Relaxed point defects in K2SrCu2Ge2Se6 (C2)

Each is one defect in a periodic cell, named by the atoms that it adds and removes. Nearby atoms may have rearranged, and its site needn't be the most stable one. Unless it was free, the lattice is the bulk crystal's, which may come from another functional.

One interstitial Ge atom (Cu8Ge9K8Se24Sr4, charge +2), loosely relaxed in r2SCAN:
53
Lattice="0 -12.0879 0 5.9088 -6.044 -8.7153 8.0919 -6.044 8.7349" pbc="T T T"
Ge 5.806 -6.135 -7.523
Cu 5.841 -10.051 -7.245
Se 6.86 -16.156 -6.741
Se 7.055 -12.014 -6.662
Se 6.949 -8.025 -6.673
K 4.554 -16.088 -4.262
K 8.05 -14.203 -4.289
K 8.209 -9.985 -4.301
K 4.576 -8.183 -4.338
Se 2.186 -12.317 -2.107
Se 9.316 -12.174 -2.019
Se 5.678 -6.164 -1.963
Se 2.207 -4.31 -1.964
Se 9.405 -20.236 -1.893
Se 9.19 -16.331 -1.892
Se 5.856 -14.226 -1.88
Se 5.879 -10.361 -1.796
Cu 3.465 -10.414 -1.677
Se 2.332 -8.223 -1.601
Cu 6.891 -16.295 -1.383
Cu 10.474 -10.195 -1.349
Ge 10.425 -18.21 -1.167
Ge 7.129 -12.373 -1.138
Ge 3.468 -6.12 -1.14
Sr 3.395 -14.299 0.022
Sr 10.521 -14.245 0.027
Sr 13.676 -20.014 0.073
Sr 7.052 -8.096 0.078
Cu 4.876 -11.055 0.236
Ge 2.978 -9.741 0.625
Ge 10.416 -18.224 1.298
Ge 7.154 -12.375 1.324
Ge 3.376 -5.995 1.287
Cu 6.972 -16.244 1.477
Cu 10.437 -10.144 1.455
Se 4.34 -8.11 1.932
Se 11.64 -16.326 2.042
Se 11.68 -12.091 2.014
Se 8.138 -10.339 1.983
Se 4.679 -4.196 2.042
Se 11.463 -20.194 2.106
Se 8.173 -18.189 2.098
Se 8.223 -14.321 2.07
Se 4.88 -12.373 2.101
K 5.619 -10.042 4.361
K 9.127 -8.334 4.353
K 9.262 -16.185 4.455
K 5.888 -14.333 4.483
Se 6.736 -12.035 6.69
Se 6.956 -8.122 6.778
Se 6.889 -16.282 6.864
Cu 8.02 -10.149 7.368
Ge 8.049 -6.147 7.484

One interstitial Ge atom (Cu8Ge9K8Se24Sr4, charge +4), loosely relaxed in r2SCAN:
53
Lattice="0 -12.0879 0 5.9088 -6.044 -8.7153 8.0919 -6.044 8.7349" pbc="T T T"
Ge 5.872 -6.077 -7.559
Cu 5.88 -10.108 -7.322
Se 7.14 -16.33 -6.718
Se 7.226 -11.999 -6.678
Se 6.899 -8.066 -6.731
K 4.65 -16.071 -4.437
K 8.165 -14.287 -4.366
K 8.362 -9.94 -4.399
K 4.528 -8.184 -4.412
Se 5.666 -6.083 -2.184
Se 2.272 -12.284 -2.1
Se 9.373 -12.213 -2.052
Se 9.555 -20.258 -2.031
Se 5.848 -14.212 -2.005
Se 2.205 -4.374 -2.044
Se 9.192 -16.384 -1.822
Se 2.457 -8.321 -1.559
Cu 3.525 -10.435 -1.536
Cu 10.561 -10.246 -1.472
Cu 6.881 -16.265 -1.432
Se 5.876 -10.35 -1.388
Ge 3.503 -6.169 -1.265
Ge 10.498 -18.249 -1.152
Ge 7.199 -12.475 -1.223
Sr 7.271 -7.602 -0.176
Sr 3.318 -14.323 -0.098
Sr 10.722 -14.358 -0.015
Sr 13.832 -20.147 0.151
Cu 2.898 -9.293 0.665
Ge 5.586 -10.207 1.02
Ge 7.257 -12.654 1.198
Cu 10.382 -10.224 1.203
Ge 3.486 -5.9 1.155
Ge 10.454 -18.297 1.304
Cu 7.103 -16.334 1.414
Se 8.036 -10.446 1.841
Se 4.925 -12.326 1.905
Se 11.677 -12.104 1.918
Se 4.671 -8.145 1.866
Se 4.815 -4.133 1.919
Se 11.431 -20.336 1.977
Se 8.388 -14.442 2.047
Se 11.743 -16.466 2.084
Se 8.26 -18.232 2.222
K 9.254 -8.372 4.356
K 9.352 -16.202 4.513
K 6.087 -14.222 4.478
K 5.615 -10.085 4.562
Se 7.038 -8.06 6.668
Se 6.97 -16.254 6.811
Se 6.839 -12.029 6.847
Cu 8.054 -10.062 7.371
Ge 8.122 -18.199 7.454

One interstitial Ge atom (Cu8Ge9K8Se24Sr4, charge -2), loosely relaxed in r2SCAN:
53
Lattice="0 -12.0879 0 5.9088 -6.044 -8.7153 8.0919 -6.044 8.7349" pbc="T T T"
Ge 6.115 -6.378 -7.693
Cu 5.77 -10.482 -7.441
Se 6.921 -8.495 -7.012
Se 7.227 -12.156 -6.66
Se 6.827 -15.605 -6.002
K 8.259 -10.007 -4.414
K 4.754 -8.292 -4.389
K 4.475 -16.1 -4.142
K 8.552 -14.008 -4.086
Se 2.095 -12.265 -2.291
Se 2.305 -8.077 -2.155
Se 9.422 -20.165 -2.076
Se 5.731 -6.138 -1.989
Se 5.975 -14.15 -1.895
Se 2.232 -4.246 -1.87
Se 9.283 -16.291 -1.838
Se 9.033 -11.936 -1.794
Cu 6.943 -16.254 -1.371
Se 5.439 -10.349 -1.44
Cu 10.438 -10.096 -1.261
Ge 10.479 -18.226 -1.195
Ge 3.456 -6.198 -1.243
Cu 2.816 -10.233 -1.119
Ge 6.872 -12.217 -0.73
Sr 3.492 -14.08 -0.097
Sr 10.547 -14.018 -0.008
Sr 7.131 -8.19 -0.011
Sr 0.082 -8.232 0.075
Cu 4.425 -9.996 0.767
Ge 2.068 -10.787 1.12
Ge 3.533 -6.145 1.207
Ge 10.449 -18.261 1.251
Cu 7.038 -16.263 1.428
Cu 10.897 -10.107 1.399
Ge 7.021 -12.205 1.811
Se 8.57 -10.278 1.764
Se 4.71 -4.163 1.835
Se 11.618 -16.308 1.885
Se 8.202 -18.251 2.033
Se 8.288 -14.334 1.954
Se 12.021 -12.124 1.992
Se 4.797 -7.997 2.033
Se 11.728 -20.076 2.059
Se 3.914 -12.005 2.136
K 9.266 -16.171 4.327
K 5.886 -14.267 4.299
K 5.599 -10.3 4.26
K 9.207 -8.377 4.254
Se 6.806 -8.254 6.471
Se 6.812 -16.375 6.797
Se 6.829 -12.205 6.776
Cu 7.978 -10.187 7.236
Ge 7.958 -6.341 7.329

One interstitial Ge atom (Cu8Ge9K8Se24Sr4, charge -4), loosely relaxed in r2SCAN:
53
Lattice="0 -12.0879 0 5.9088 -6.044 -8.7153 8.0919 -6.044 8.7349" pbc="T T T"
Ge 6.013 -6.347 -7.586
Se 6.994 -16.276 -6.913
Se 6.987 -12.286 -6.564
Cu 5.956 -10.175 -6.421
Se 7.25 -8.193 -5.75
K 4.675 -16.084 -4.424
K 8.215 -14.47 -4.391
K 8.407 -10.569 -4.207
K 4.45 -8.071 -4.226
Ge 8.429 -18.861 -4.002
Se 6.479 -6.133 -2.673
Se 2.236 -12.13 -2.089
Se 9.698 -16.305 -2.001
Se 9.416 -20.276 -1.947
Se 9.287 -12.381 -1.864
Se 5.852 -10.302 -1.931
Se 2.37 -4.145 -1.882
Cu 7.325 -16.199 -1.759
Se 5.881 -14.322 -1.837
Se 2.308 -8.218 -1.808
Cu 10.436 -10.337 -1.604
Cu 3.521 -10.215 -1.455
Ge 11.018 -18.283 -1.272
Ge 3.644 -6.18 -1.292
Ge 6.974 -12.293 -1.24
Sr 13.742 -20.147 -0.122
Sr 6.916 -7.895 -0.064
Sr 10.647 -14.34 0.138
Sr 3.08 -14.103 0.2
Ge 3.287 -6.158 1.149
Ge 6.989 -12.203 1.173
Ge 10.201 -18.109 1.278
Cu 3.397 -10.114 1.332
Cu 10.514 -10.142 1.463
Cu 6.846 -16.283 1.727
Se 8.165 -10.22 1.771
Se 8.035 -14.229 1.919
Se 11.764 -12.105 1.929
Se 4.72 -12.043 1.887
Se 4.521 -8.096 1.921
Se 4.489 -4.197 1.911
Se 11.479 -20.151 2.008
Se 11.691 -16.264 2.266
Se 7.879 -18.257 2.433
K 5.622 -14.174 4.176
K 5.874 -9.936 4.191
K 9.245 -16.023 4.408
K 9.32 -8.221 4.405
Se 7.26 -12.132 6.053
Se 6.75 -16.166 6.425
Se 6.932 -8.035 6.666
Cu 8.099 -10.075 6.864
Ge 7.991 -18.029 7.412

One interstitial Ge atom (Cu8Ge9K8Se24Sr4, charge +1, atomic moments summing to 0.6 μB), loosely relaxed in r2SCAN:
53
Lattice="0 -12.0879 0 5.9088 -6.044 -8.7153 8.0919 -6.044 8.7349" pbc="T T T"
Ge 5.806 -6.211 -7.449
Cu 5.845 -10.187 -7.255
Se 6.947 -8.158 -6.726
Se 7.096 -12.105 -6.63
Se 6.885 -16.368 -6.494
K 4.679 -8.258 -4.357
K 8.101 -14.274 -4.26
K 8.215 -10.053 -4.315
K 4.506 -16.157 -4.246
Se 2.231 -7.934 -2.235
Se 9.271 -12.185 -1.999
Se 2.201 -12.146 -1.991
Se 9.386 -20.263 -1.936
Se 9.226 -16.382 -1.915
Se 5.874 -14.239 -1.893
Se 5.681 -6.156 -1.947
Se 5.731 -10.378 -1.767
Se 2.232 -4.183 -1.846
Cu 3.158 -9.998 -1.518
Cu 6.921 -16.304 -1.379
Cu 10.453 -10.217 -1.36
Ge 10.447 -18.27 -1.181
Ge 7.058 -12.32 -1.152
Ge 3.421 -6.13 -1.216
Sr 13.927 -20.162 0.048
Sr 10.508 -14.281 0.007
Sr 3.441 -14.194 0.036
Sr 7.023 -8.154 0.054
Cu 4.579 -10.888 0.247
Ge 2.854 -9.401 0.811
Ge 10.44 -18.282 1.268
Ge 7.118 -12.335 1.302
Ge 3.408 -6.054 1.257
Cu 6.988 -16.281 1.462
Cu 10.492 -10.203 1.463
Se 11.549 -20.244 2.014
Se 11.638 -16.373 2.004
Se 8.184 -14.307 2.02
Se 11.657 -12.195 2.04
Se 8.188 -10.338 1.986
Se 4.671 -4.183 1.958
Se 8.188 -18.244 2.064
Se 4.862 -12.258 2.074
Se 4.512 -8.014 2.123
K 9.251 -16.216 4.379
K 5.877 -14.318 4.44
K 5.74 -10.078 4.411
K 9.255 -8.26 4.395
Se 6.786 -12.117 6.756
Se 6.984 -8.113 6.778
Se 6.863 -16.312 6.867
Cu 8.004 -10.17 7.373
Ge 8.055 -6.139 7.551

One interstitial Ge atom (Cu8Ge9K8Se24Sr4, charge -1, atomic moments summing to 0.5 μB), loosely relaxed in r2SCAN:
53
Lattice="0 -12.0879 0 5.9088 -6.044 -8.7153 8.0919 -6.044 8.7349" pbc="T T T"
Sr 5.957 -14.296 -8.582
Ge 6.051 -6.272 -7.72
Cu 5.803 -10.399 -7.413
Se 6.882 -8.375 -6.975
Se 7.199 -12.139 -6.654
Se 6.872 -15.578 -5.905
K 8.219 -9.991 -4.411
K 4.74 -8.254 -4.371
K 4.426 -16.123 -4.184
K 8.643 -13.945 -4.112
Se 2.099 -12.246 -2.263
Se 9.387 -20.124 -2.052
Se 2.296 -8.054 -2.119
Se 5.951 -14.143 -1.965
Se 5.708 -6.123 -1.973
Se 9.261 -16.264 -1.853
Se 9.188 -11.92 -1.815
Se 2.232 -4.194 -1.826
Se 5.458 -10.344 -1.476
Cu 6.92 -16.245 -1.41
Cu 10.529 -10.006 -1.388
Ge 10.467 -18.187 -1.188
Ge 3.433 -6.165 -1.219
Ge 6.941 -12.189 -1.053
Cu 2.766 -10.203 -1.094
Sr 10.602 -14.123 0.017
Sr 3.48 -14.027 -0.033
Sr 7.088 -8.166 0.036
Cu 4.356 -10.202 0.79
Ge 2.002 -10.75 1.145
Ge 3.51 -6.174 1.221
Ge 10.403 -18.285 1.252
Cu 6.991 -16.249 1.447
Ge 7.108 -12.322 1.365
Cu 10.595 -10.224 1.406
Se 11.634 -16.381 1.944
Se 4.672 -4.186 1.866
Se 11.554 -20.225 1.963
Se 8.232 -14.298 1.982
Se 11.933 -12.117 1.964
Se 8.287 -10.369 1.996
Se 4.721 -8.095 1.979
Se 8.171 -18.218 2.065
Se 4.882 -12.226 2.117
K 9.289 -16.15 4.35
K 5.696 -10.206 4.341
K 9.21 -8.345 4.308
K 5.911 -14.32 4.391
Se 6.818 -8.242 6.495
Se 6.878 -16.338 6.732
Se 6.825 -12.195 6.821
Cu 7.976 -10.176 7.3
Ge 7.947 -6.317 7.32

One interstitial Se atom (Cu8Ge8K8Se25Sr4, charge +2), loosely relaxed in r2SCAN:
53
Lattice="0 -12.0879 0 5.9088 -6.044 -8.7153 8.0919 -6.044 8.7349" pbc="T T T"
Ge 5.803 -6.229 -7.41
Cu 5.908 -10.22 -7.287
Se 6.988 -8.177 -6.778
Se 6.965 -16.382 -6.704
Se 7.12 -12.177 -6.674
K 4.595 -16.075 -4.351
K 8.206 -14.298 -4.359
K 8.251 -10.081 -4.4
K 4.727 -8.196 -4.371
Se 2.033 -12.526 -2.061
Se 2.373 -7.975 -2.057
Se 9.406 -20.237 -2.02
Se 9.297 -16.356 -1.965
Se 5.918 -14.214 -1.972
Se 9.259 -12.134 -1.967
Se 5.699 -6.04 -2.002
Se 5.769 -10.349 -1.903
Se 2.223 -4.098 -1.926
Cu 7.002 -16.242 -1.417
Cu 10.466 -10.164 -1.368
Ge 3.431 -6.01 -1.272
Ge 10.495 -18.261 -1.229
Ge 7.056 -12.32 -1.151
Se 3.723 -11.393 -0.771
Cu 3.752 -9.063 -0.527
Sr 13.98 -20.228 0.023
Sr 10.462 -14.285 0.04
Sr 7.11 -8.004 -0.005
Sr 3.64 -14.437 0.164
Ge 10.499 -18.274 1.224
Ge 3.415 -6.163 1.184
Ge 6.973 -12.263 1.298
Cu 7.016 -16.256 1.411
Cu 10.453 -10.236 1.398
Cu 3.348 -10.552 1.505
Se 4.457 -8.322 1.633
Se 11.546 -20.287 1.924
Se 8.125 -10.295 1.867
Se 11.706 -16.381 1.978
Se 8.077 -14.23 2.002
Se 8.269 -18.173 2.06
Se 11.64 -12.196 2.061
Se 4.764 -4.455 2.116
Se 4.763 -12.3 2.251
K 9.178 -8.389 4.209
K 9.357 -16.167 4.418
K 5.887 -14.377 4.449
K 5.771 -10.073 4.36
Se 6.839 -12.161 6.718
Se 6.925 -8.155 6.714
Se 6.875 -16.339 6.82
Cu 7.994 -10.191 7.319
Ge 7.882 -6.2 7.605

One interstitial Se atom (Cu8Ge8K8Se25Sr4, charge -2), loosely relaxed in r2SCAN:
53
Lattice="0 -12.0879 0 5.9088 -6.044 -8.7153 8.0919 -6.044 8.7349" pbc="T T T"
Se 6.327 -8.897 -7.646
Ge 6.226 -6.27 -7.218
Se 7.144 -16.049 -7.053
Se 7.102 -12.29 -6.715
Se 7.68 -18.965 -5.381
K 8.108 -10.06 -4.514
K 5.008 -16.224 -4.418
K 4.881 -8.296 -4.422
K 8.237 -14.364 -4.345
Se 2.501 -8.092 -2.063
Se 2.451 -4.179 -2.05
Se 9.451 -20.206 -2.005
Se 2.359 -12.063 -1.964
Se 5.915 -10.347 -1.967
Se 5.844 -14.205 -1.851
Se 9.354 -12.253 -1.937
Se 5.816 -6.141 -1.898
Se 9.315 -16.265 -1.778
Cu 10.462 -10.21 -1.451
Cu 6.983 -16.219 -1.374
Cu 3.6 -10.106 -1.445
Ge 7.084 -12.284 -1.201
Ge 3.54 -6.112 -1.233
Ge 10.439 -18.23 -1.092
Sr 7.043 -8.281 -0.005
Sr 11.051 -14.384 0.106
Sr 3.273 -14.096 0.289
Cu 13.45 -17.109 0.665
Ge 7.104 -12.269 1.237
Ge 3.438 -6.192 1.215
Ge 10.324 -18.399 1.349
Cu 3.58 -10.142 1.449
Cu 6.972 -16.286 1.488
Cu 10.623 -10.344 1.47
Se 11.594 -20.349 1.892
Se 8.2 -14.295 1.903
Se 8.316 -10.368 1.976
Se 4.667 -8.097 1.972
Se 4.636 -4.258 1.962
Se 8.07 -18.336 2.104
Se 11.927 -12.197 2.086
Se 4.871 -12.091 2.074
Se 11.61 -16.66 2.223
K 5.807 -14.256 4.337
K 9.227 -16.18 4.423
K 5.93 -10.02 4.423
K 9.544 -8.192 4.403
Se 7.089 -7.817 6.443
Se 6.895 -16.244 6.78
Se 6.852 -11.805 7.096
Cu 8.33 -9.565 7.51
Ge 8.201 -18.121 7.645
Sr 8.091 -14.156 8.569

One interstitial Se atom (Cu8Ge8K8Se25Sr4, charge -4), relaxed in r2SCAN:
53
Lattice="0 -12.0879 0 5.9088 -6.044 -8.7153 8.0919 -6.044 8.7349" pbc="T T T"
Ge 5.783 -6.19 -7.409
Cu 5.962 -10.338 -7.212
Se 6.928 -8.207 -6.788
Se 7.327 -12.171 -6.587
Se 6.882 -16.468 -6.504
K 8.209 -14.381 -4.391
K 4.692 -8.328 -4.365
K 4.445 -16.204 -4.337
K 8.32 -10.134 -4.348
Se 2.139 -12.063 -2.054
Se 5.875 -10.439 -2.142
Se 5.545 -6.145 -2.122
Se 2.195 -3.904 -2.059
Se 9.281 -16.469 -1.996
Se 9.318 -12.295 -1.97
Se 9.312 -20.303 -1.889
Se 5.946 -14.286 -1.931
Cu 2.618 -9.746 -1.894
Cu 6.93 -16.41 -1.514
Cu 10.411 -10.255 -1.402
Ge 7.037 -12.248 -1.288
Ge 3.133 -6.193 -1.272
Ge 10.489 -18.353 -1.198
Sr 10.448 -14.406 0.001
Sr 3.486 -14.126 0.01
Sr 0.479 -8.162 0.002
Sr 6.477 -8.142 0.027
Se 3.462 -8.819 0.077
Ge 10.469 -18.339 1.216
Ge 7.021 -12.179 1.178
Ge 3.848 -6.181 1.311
Cu 6.989 -16.141 1.446
Cu 10.524 -10.249 1.412
Se 8.157 -18.202 1.817
Se 8.195 -10.218 1.801
Se 11.629 -20.297 1.908
Se 11.695 -16.454 1.982
Se 8.158 -14.111 1.968
Se 11.583 -12.309 1.965
Cu 4.488 -9.736 1.959
Se 4.827 -12.059 2.104
Se 4.733 -3.89 2.121
Se 5.165 -7.736 3.058
K 9.038 -16.323 4.193
K 9.057 -8.122 4.262
K 5.975 -14.184 4.504
K 6.06 -10.292 4.587
Se 9.972 -13.807 5.73
Se 6.891 -8.065 6.812
Se 6.837 -16.265 6.941
Se 6.899 -12.188 6.938
Cu 8.032 -10.111 7.353
Ge 8.025 -6.123 7.582

One interstitial Se atom (Cu8Ge8K8Se25Sr4, charge +1, atomic moments summing to 0.7 μB), loosely relaxed in r2SCAN:
53
Lattice="0 -12.0879 0 5.9088 -6.044 -8.7153 8.0919 -6.044 8.7349" pbc="T T T"
Ge 5.759 -6.257 -7.382
Cu 5.913 -10.231 -7.274
Se 6.981 -8.191 -6.766
Se 6.968 -16.427 -6.719
Se 7.13 -12.185 -6.679
K 8.233 -14.312 -4.372
K 8.291 -10.114 -4.372
K 4.625 -16.059 -4.334
K 4.784 -8.233 -4.309
Se 2.362 -7.909 -2.096
Se 9.408 -20.205 -1.991
Se 5.938 -14.159 -1.989
Se 1.871 -12.627 -2.049
Se 5.71 -6.011 -1.983
Se 9.304 -16.357 -1.936
Se 9.305 -12.186 -1.913
Se 6.076 -10.15 -1.895
Se 2.238 -4.052 -1.904
Cu 7 -16.195 -1.418
Cu 10.43 -10.162 -1.382
Ge 3.433 -5.976 -1.28
Ge 10.52 -18.256 -1.207
Ge 7.059 -12.223 -1.174
Se 3.651 -11.399 -1.042
Cu 3.786 -9.103 -0.656
Sr 0.016 -8.17 0.012
Sr 7.121 -7.969 0.042
Sr 3.629 -14.323 0.144
Sr 10.429 -14.307 0.102
Ge 10.514 -18.282 1.248
Ge 3.421 -6.174 1.16
Ge 6.959 -12.251 1.28
Cu 3.309 -10.675 1.276
Cu 7.013 -16.254 1.427
Cu 10.449 -10.259 1.415
Se 4.404 -8.361 1.556
Se 11.557 -20.307 1.926
Se 8.125 -10.294 1.898
Se 11.72 -16.398 2.02
Se 8.055 -14.218 2.03
Se 8.292 -18.154 2.108
Se 11.615 -12.218 2.139
Se 4.747 -4.43 2.065
Se 4.771 -12.288 2.25
K 9.157 -8.423 4.217
K 5.748 -10.084 4.346
K 9.39 -16.18 4.48
K 5.869 -14.374 4.464
Se 6.864 -12.172 6.739
Se 6.85 -16.344 6.848
Se 6.82 -8.199 6.754
Cu 8.004 -10.188 7.327
Ge 7.792 -6.244 7.634

One interstitial Se atom (Cu8Ge8K8Se25Sr4, charge -1, atomic moments summing to 0.7 μB), relaxed in r2SCAN:
53
Lattice="0 -12.0879 0 5.9088 -6.044 -8.7153 8.0919 -6.044 8.7349" pbc="T T T"
Cu 5.447 -11.059 -7.986
Se 6.304 -8.838 -7.923
Ge 6.124 -6.112 -7.334
Se 7.163 -16.045 -6.849
Se 7.15 -12.282 -6.686
Se 7.584 -7.216 -5.78
K 4.916 -16.113 -4.364
K 8.192 -10.163 -4.397
K 4.826 -8.295 -4.407
K 8.293 -14.272 -4.268
Se 2.462 -4.225 -2.093
Se 9.483 -20.188 -1.994
Se 2.353 -12.09 -1.969
Se 5.905 -10.342 -1.954
Se 2.489 -8.125 -2.023
Se 9.356 -12.207 -1.866
Se 5.83 -6.134 -1.939
Se 9.356 -16.267 -1.81
Se 5.891 -14.206 -1.839
Cu 7.023 -16.233 -1.39
Cu 10.498 -10.173 -1.398
Cu 3.594 -10.137 -1.446
Ge 7.075 -12.262 -1.162
Ge 3.558 -6.145 -1.24
Ge 10.467 -18.217 -1.076
Sr 7.062 -8.256 -0.001
Sr 10.906 -14.305 0.138
Sr 3.33 -14.16 0.195
Ge 3.477 -6.184 1.218
Ge 7.081 -12.244 1.273
Ge 10.344 -18.363 1.36
Cu 6.973 -16.25 1.479
Cu 10.574 -10.287 1.46
Cu 3.592 -10.139 1.521
Se 11.59 -20.318 1.921
Se 8.183 -14.262 1.936
Se 8.279 -10.343 2.016
Se 4.688 -8.095 1.982
Se 4.647 -4.247 1.976
Se 8.09 -18.283 2.092
Se 4.837 -12.119 2.066
Se 11.899 -12.134 2.101
Se 11.622 -16.602 2.196
K 9.249 -16.154 4.418
K 5.847 -14.25 4.364
K 5.887 -10.056 4.433
K 9.464 -8.19 4.38
Se 7.052 -7.863 6.52
Se 6.923 -16.249 6.801
Se 6.903 -11.881 7.122
Cu 8.277 -9.79 7.303
Ge 8.206 -18.131 7.595
Sr 8.13 -14.203 8.658

One interstitial Se atom (Cu8Ge8K8Se25Sr4, charge -3, atomic moments summing to 0.7 μB), relaxed in r2SCAN:
53
Lattice="0 -12.0879 0 5.9088 -6.044 -8.7153 8.0919 -6.044 8.7349" pbc="T T T"
Ge 5.797 -6.213 -7.424
Cu 5.895 -10.322 -7.245
Se 6.925 -8.236 -6.813
Se 7.239 -12.171 -6.605
Se 6.927 -16.519 -6.498
K 8.16 -14.383 -4.353
K 8.35 -10.144 -4.37
K 4.715 -8.322 -4.36
K 4.497 -16.193 -4.337
Se 1.944 -7.648 -2.864
Se 5.923 -10.447 -2.169
Se 2.126 -12.034 -2.114
Se 5.608 -6.128 -2.088
Se 9.292 -16.463 -1.983
Se 9.334 -12.296 -1.954
Se 2.253 -3.927 -1.958
Se 9.309 -20.3 -1.882
Se 5.935 -14.273 -1.905
Cu 2.606 -9.732 -1.905
Cu 6.957 -16.365 -1.47
Cu 10.415 -10.249 -1.4
Ge 7.054 -12.249 -1.278
Ge 3.264 -6.115 -1.279
Ge 10.496 -18.353 -1.192
Sr 10.473 -14.4 0.01
Sr 3.484 -13.984 0.013
Sr 0.433 -8.224 0.031
Sr 6.516 -8.205 0.018
Se 3.473 -8.881 0.059
Ge 10.461 -18.349 1.227
Ge 7.027 -12.182 1.193
Ge 3.672 -6.192 1.288
Cu 6.991 -16.173 1.44
Cu 10.522 -10.247 1.419
Se 8.196 -10.23 1.845
Se 11.635 -20.304 1.917
Se 8.156 -18.232 1.857
Se 11.659 -16.456 2.014
Se 8.14 -14.135 1.968
Se 11.604 -12.295 1.975
Cu 4.411 -9.757 1.974
Se 4.688 -3.964 1.955
Se 4.843 -12.063 2.153
Se 5.042 -7.673 2.927
K 9.049 -16.243 4.192
K 9.163 -8.16 4.282
K 5.876 -14.236 4.464
K 6.048 -10.234 4.58
Se 6.913 -8.084 6.782
Se 6.839 -16.268 6.91
Se 6.901 -12.206 6.916
Cu 8.048 -10.131 7.34
Ge 8.023 -6.126 7.558

K in place of one Cu atom (Cu7Ge8K9Se24Sr4, charge -2), relaxed in r2SCAN:
52
Lattice="0 -12.0879 0 5.9088 -6.044 -8.7153 8.0919 -6.044 8.7349" pbc="T T T"
K 5.829 -10.127 -8.015
Ge 6 -6.098 -7.417
Se 7.019 -16.111 -6.937
Se 7.205 -12.469 -6.575
Se 7.256 -7.802 -6.42
K 4.766 -16.062 -4.425
K 4.636 -8.263 -4.351
K 8.378 -14.439 -4.286
K 8.103 -10.156 -4.278
Se 9.511 -20.236 -2.004
Se 9.44 -16.419 -1.963
Se 5.948 -14.192 -1.953
Se 9.245 -12.187 -1.965
Se 2.284 -12.117 -1.997
Se 5.822 -6.109 -1.961
Se 2.424 -8.129 -1.9
Se 2.523 -4.157 -1.883
Se 5.847 -10.209 -1.841
Cu 7.114 -16.237 -1.455
Cu 3.526 -10.165 -1.391
Cu 10.44 -10.211 -1.373
Ge 6.995 -12.187 -1.193
Ge 3.572 -6.182 -1.172
Ge 10.87 -18.317 -1.146
Sr 13.701 -20.106 -0.134
Sr 10.389 -14.287 0.047
Sr 3.568 -14.077 0.057
Sr 7.295 -7.969 0.102
Ge 9.96 -18.226 1.329
Ge 6.981 -12.171 1.251
Ge 3.466 -6.283 1.271
Cu 3.436 -10.173 1.394
Cu 10.627 -10.177 1.466
Cu 6.793 -16.275 1.661
Se 7.957 -14.231 1.923
Se 8.287 -10.312 1.932
Se 4.691 -8.221 1.852
Se 11.489 -20.153 2.049
Se 11.799 -12.189 2.003
Se 4.73 -12.075 2.037
Se 4.438 -4.239 1.986
Se 11.199 -16.333 2.203
Se 7.754 -18.21 2.608
K 5.639 -14.35 4.274
K 5.838 -10.002 4.307
K 9.364 -8.152 4.406
K 9.054 -15.937 4.533
Se 7.239 -12.303 5.996
Cu 8.303 -10.344 6.521
Se 6.839 -16.459 6.87
Se 7.086 -8.283 6.873
Ge 8.144 -6.229 7.579

K in place of one Cu atom (Cu7Ge8K9Se24Sr4, charge -4), loosely relaxed in r2SCAN:
52
Lattice="0 -12.0879 0 5.9088 -6.044 -8.7153 8.0919 -6.044 8.7349" pbc="T T T"
K 5.746 -10.413 -8.161
Ge 5.984 -6.186 -7.448
Se 7.119 -16.281 -6.865
Se 7.148 -8.017 -6.58
Se 7.283 -12.516 -6.501
K 4.858 -15.983 -4.555
K 8.41 -14.454 -4.258
K 8.089 -10.208 -4.305
K 4.594 -8.231 -4.297
Se 2.57 -3.7 -2.49
Se 2.205 -12.229 -2.054
Se 5.662 -6.071 -2.053
Se 9.431 -16.433 -1.957
Se 5.988 -14.222 -1.963
Se 9.31 -12.216 -1.985
Se 9.396 -20.254 -1.927
Se 5.855 -10.307 -1.874
Se 2.523 -8.387 -1.762
Cu 7.084 -16.321 -1.578
Cu 3.564 -10.428 -1.362
Cu 10.409 -10.2 -1.348
Ge 3.241 -5.986 -1.271
Ge 7.057 -12.244 -1.224
Ge 10.819 -18.358 -1.094
Sr 3.529 -14.268 -0.056
Sr 6.95 -7.93 0.036
Sr 10.382 -14.306 0.054
Ge 7.003 -12.18 1.213
Ge 9.946 -18.18 1.309
Ge 3.618 -6.405 1.257
Cu 10.604 -10.181 1.436
Cu 3.554 -10.205 1.476
Cu 6.727 -16.077 1.712
Se 8.246 -10.253 1.818
Se 4.743 -12.213 1.939
Se 11.481 -20.142 1.956
Se 8.04 -14.146 2.015
Se 11.781 -12.189 1.991
Se 4.416 -4.183 2.098
Se 11.199 -16.318 2.241
Se 4.81 -8.374 2.254
Se 7.701 -18.085 2.438
K 9.138 -8.061 4.185
K 5.663 -14.322 4.394
K 5.859 -10.321 4.395
K 9.045 -15.931 4.604
Se 7.454 -12.347 6.16
Cu 8.415 -10.257 6.392
Se 6.816 -16.44 6.915
Se 6.983 -8.29 6.865
Ge 8.09 -6.272 7.552
Sr 8.039 -14.167 8.666
